Relaxed surfaces of BaSrIr (P21/m)

Miller indices refer to the conventional cell with roughly a = 6.0 Å, b = 4.6 Å, c = 9.0 Å, beta = 102.6°. A slab's termination, or an adsorbate's site, needn't be the most stable one. Unless it was free, the lattice is the bulk crystal's, which may come from another functional.

A (001) slab (2 Ba, 2 Ir and 2 Sr atoms), relaxed in RPBE:
6
Lattice="4.5692 0 0 0 5.9759 0 0 0 21.5528" pbc="T T F"
Ba 3.427 5.483 7.93
Sr 1.142 2.418 9.435
Ir 1.142 5.564 10.611
Ir 3.427 0.412 10.942
Sr 3.427 3.558 12.118
Ba 1.142 0.493 13.623

A (001) slab with H added as an adsorbate (4 Ba, 1 H, 4 Ir and 4 Sr atoms), relaxed in RPBE with the first 6 atoms held:
13
Lattice="4.5692 5.9759 0 -4.5692 5.9759 0 0 0 21.5528" pbc="T T F"
Ba -1.142 5.483 6.68
Ba 3.427 5.483 6.68
Sr 1.142 2.418 8.185
Sr 1.142 8.394 8.185
Ir -3.427 5.564 9.361
Ir 1.142 5.564 9.361
Ir -1.137 6.359 9.707
Ir 3.422 6.359 9.707
Sr -1.195 3.512 10.938
Sr -1.089 9.488 10.938
H 1.142 9.362 12.343
Ba -3.427 6.254 12.392
Ba 1.142 6.587 12.366

A (001) slab with H added as an adsorbate (4 Ba, 1 H, 4 Ir and 4 Sr atoms), relaxed in RPBE with the first 6 atoms held:
13
Lattice="4.5692 5.9759 0 -4.5692 5.9759 0 0 0 21.5528" pbc="T T F"
Ba -1.142 5.483 6.68
Ba 3.427 5.483 6.68
Sr 1.142 2.418 8.185
Sr 1.142 8.394 8.185
Ir -3.427 5.564 9.361
Ir 1.142 5.564 9.361
Ir 3.427 6.383 9.619
Ir -1.143 6.367 9.687
Sr -1.142 3.545 10.845
Sr -1.142 9.547 10.969
Ba -3.55 6.365 12.419
Ba 1.274 6.367 12.42
H 3.428 5.011 13.004

A (001) slab with S added as an adsorbate (4 Ba, 4 Ir, 1 S and 4 Sr atoms), relaxed in RPBE with the first 6 atoms held:
13
Lattice="4.5692 5.9759 0 -4.5692 5.9759 0 0 0 21.5528" pbc="T T F"
Ba -1.142 5.483 6.68
Ba 3.427 5.483 6.68
Sr 1.142 2.418 8.185
Sr 1.142 8.394 8.185
Ir -3.427 5.564 9.361
Ir 1.142 5.564 9.361
Ir -1.146 6.345 9.705
Ir 3.431 6.345 9.704
Sr -1.028 3.507 10.965
Sr -1.255 9.479 10.959
Ba 1.147 6.377 12.424
Ba -3.428 6.457 12.441
S 1.145 3.413 13.005

A (001) slab with S added as an adsorbate (4 Ba, 4 Ir, 1 S and 4 Sr atoms), relaxed in RPBE with the first 6 atoms held:
13
Lattice="4.5692 5.9759 0 -4.5692 5.9759 0 0 0 21.5528" pbc="T T F"
Ba -1.142 5.483 6.68
Ba 3.427 5.483 6.68
Sr 1.142 2.418 8.185
Sr 1.142 8.394 8.185
Ir -3.427 5.564 9.361
Ir 1.142 5.564 9.361
Ir 3.427 6.408 9.605
Ir -1.142 6.359 9.682
Sr -1.142 3.561 10.815
Sr -1.142 9.514 10.875
Ba -3.576 6.373 12.556
Ba 1.292 6.373 12.556
S 3.427 4.518 13.528

A (001) slab with O added as an adsorbate (4 Ba, 4 Ir, 1 O and 4 Sr atoms), relaxed in RPBE with the first 6 atoms held:
13
Lattice="4.5692 5.9759 0 -4.5692 5.9759 0 0 0 21.5528" pbc="T T F"
Ba -1.142 5.483 6.68
Ba 3.427 5.483 6.68
Sr 1.142 2.418 8.185
Sr 1.142 8.394 8.185
Ir -3.427 5.564 9.361
Ir 1.142 5.564 9.361
Ir -1.136 6.314 9.706
Ir 3.421 6.314 9.706
Sr -1.222 3.424 10.986
Sr -1.063 9.4 10.986
O 1.142 9.264 12.166
Ba 1.142 6.794 12.441
Ba -3.427 5.843 12.489

A (001) slab with O added as an adsorbate (4 Ba, 4 Ir, 1 O and 4 Sr atoms), relaxed in RPBE with the first 6 atoms held:
13
Lattice="4.5692 5.9759 0 -4.5692 5.9759 0 0 0 21.5528" pbc="T T F"
Ba -1.142 5.483 6.68
Ba 3.427 5.483 6.68
Sr 1.142 2.418 8.185
Sr 1.142 8.394 8.185
Ir -3.427 5.564 9.361
Ir 1.142 5.564 9.361
Ir 3.427 6.416 9.508
Ir -1.142 6.338 9.689
Sr -1.144 3.536 10.833
Sr -1.142 9.58 11.02
Ba -3.673 6.271 12.61
Ba 1.386 6.27 12.607
O 3.425 5.104 12.863

A (001) slab (4 Ba, 4 Ir and 4 Sr atoms), relaxed in RPBE with the first 6 atoms held:
12
Lattice="4.5692 5.9759 0 -4.5692 5.9759 0 0 0 21.5528" pbc="T T F"
Ba -1.142 5.483 6.68
Ba 3.427 5.483 6.68
Sr 1.142 2.418 8.185
Sr 1.142 8.394 8.185
Ir -3.427 5.564 9.361
Ir 1.142 5.564 9.361
Ir -1.142 6.39 9.697
Ir 3.427 6.39 9.697
Sr -1.142 3.563 10.867
Sr -1.143 9.539 10.867
Ba -3.427 6.475 12.377
Ba 1.142 6.479 12.376

A (001) slab with OH added as an adsorbate (4 Ba, 1 H, 4 Ir, 1 O and 4 Sr atoms), relaxed in RPBE with the first 6 atoms held:
14
Lattice="4.5692 5.9759 0 -4.5692 5.9759 0 0 0 21.5528" pbc="T T F"
Ba -1.142 5.483 6.68
Ba 3.427 5.483 6.68
Sr 1.142 2.418 8.185
Sr 1.142 8.394 8.185
Ir -3.427 5.564 9.361
Ir 1.142 5.564 9.361
Ir 3.427 6.398 9.587
Ir -1.142 6.362 9.704
Sr -1.143 3.54 10.843
Sr -1.14 9.566 10.962
Ba -3.529 6.366 12.449
Ba 1.248 6.362 12.451
O 3.431 4.993 13.102
H -1.135 10.43 13.912

A (001) slab with OH added as an adsorbate (4 Ba, 1 H, 4 Ir, 1 O and 4 Sr atoms), relaxed in RPBE with the first 6 atoms held:
14
Lattice="4.5692 5.9759 0 -4.5692 5.9759 0 0 0 21.5528" pbc="T T F"
Ba -1.142 5.483 6.68
Ba 3.427 5.483 6.68
Sr 1.142 2.418 8.185
Sr 1.142 8.394 8.185
Ir -3.427 5.564 9.361
Ir 1.142 5.564 9.361
Ir -1.147 6.354 9.705
Ir 3.432 6.354 9.705
Sr -1.037 3.515 10.987
Sr -1.247 9.491 10.987
Ba 1.142 6.341 12.363
Ba -3.427 6.514 12.355
O 1.142 3.379 12.492
H 1.142 3.372 13.467

A (001) slab with N added as an adsorbate (4 Ba, 4 Ir, 1 N and 4 Sr atoms), relaxed in RPBE with the first 6 atoms held:
13
Lattice="4.5692 5.9759 0 -4.5692 5.9759 0 0 0 21.5528" pbc="T T F"
Ba -1.142 5.483 6.68
Ba 3.427 5.483 6.68
Sr 1.142 2.418 8.185
Sr 1.142 8.394 8.185
Ir -3.427 5.564 9.361
Ir 1.142 5.564 9.361
Ir -1.137 6.31 9.678
Ir 3.421 6.31 9.678
Sr -1.234 3.427 10.988
Sr -1.051 9.403 10.988
N 1.142 9.301 12.213
Ba 1.142 6.87 12.507
Ba -3.427 5.771 12.601

A (001) slab with CO added as an adsorbate (4 Ba, 1 C, 4 Ir, 1 O and 4 Sr atoms), relaxed in RPBE with the first 6 atoms held:
14
Lattice="4.5692 5.9759 0 -4.5692 5.9759 0 0 0 21.5528" pbc="T T F"
Ba -1.142 5.483 6.68
Ba 3.427 5.483 6.68
Sr 1.142 2.418 8.185
Sr 1.142 8.394 8.185
Ir -3.427 5.564 9.361
Ir 1.142 5.564 9.361
Ir 3.429 6.33 9.639
Ir -1.148 6.364 9.675
Sr -1.177 9.497 10.932
Sr -1.139 3.521 10.977
Ba -3.411 6.652 12.403
C 0.904 3.472 12.503
Ba 1.116 6.236 12.481
O 2.04 3.552 13.111

A (001) slab with CO added as an adsorbate (4 Ba, 1 C, 4 Ir, 1 O and 4 Sr atoms), relaxed in RPBE with the first 6 atoms held:
14
Lattice="4.5692 5.9759 0 -4.5692 5.9759 0 0 0 21.5528" pbc="T T F"
Ba -1.142 5.483 6.68
Ba 3.427 5.483 6.68
Sr 1.142 2.418 8.185
Sr 1.142 8.394 8.185
Ir -3.427 5.564 9.361
Ir 1.142 5.564 9.361
Ir -1.148 6.36 9.693
Ir 3.432 6.36 9.693
Sr -1.022 3.544 10.936
Sr -1.263 9.52 10.936
Ba 1.142 6.41 12.408
Ba -3.427 6.499 12.421
C 1.142 3.505 13.021
O 1.142 2.795 14.024

A (001) slab with CO added as an adsorbate (4 Ba, 1 C, 4 Ir, 1 O and 4 Sr atoms), relaxed in RPBE with the first 6 atoms held:
14
Lattice="4.5692 5.9759 0 -4.5692 5.9759 0 0 0 21.5528" pbc="T T F"
Ba -1.142 5.483 6.68
Ba 3.427 5.483 6.68
Sr 1.142 2.418 8.185
Sr 1.142 8.394 8.185
Ir -3.427 5.564 9.361
Ir 1.142 5.564 9.361
Ir -1.142 6.4 9.646
Ir 3.427 6.344 9.689
Sr -1.142 3.578 10.937
Sr -1.133 9.497 10.856
Ba -3.515 6.526 12.432
Ba 1.236 6.512 12.435
C -1.145 2.41 13.303
O -1.149 1.719 14.305
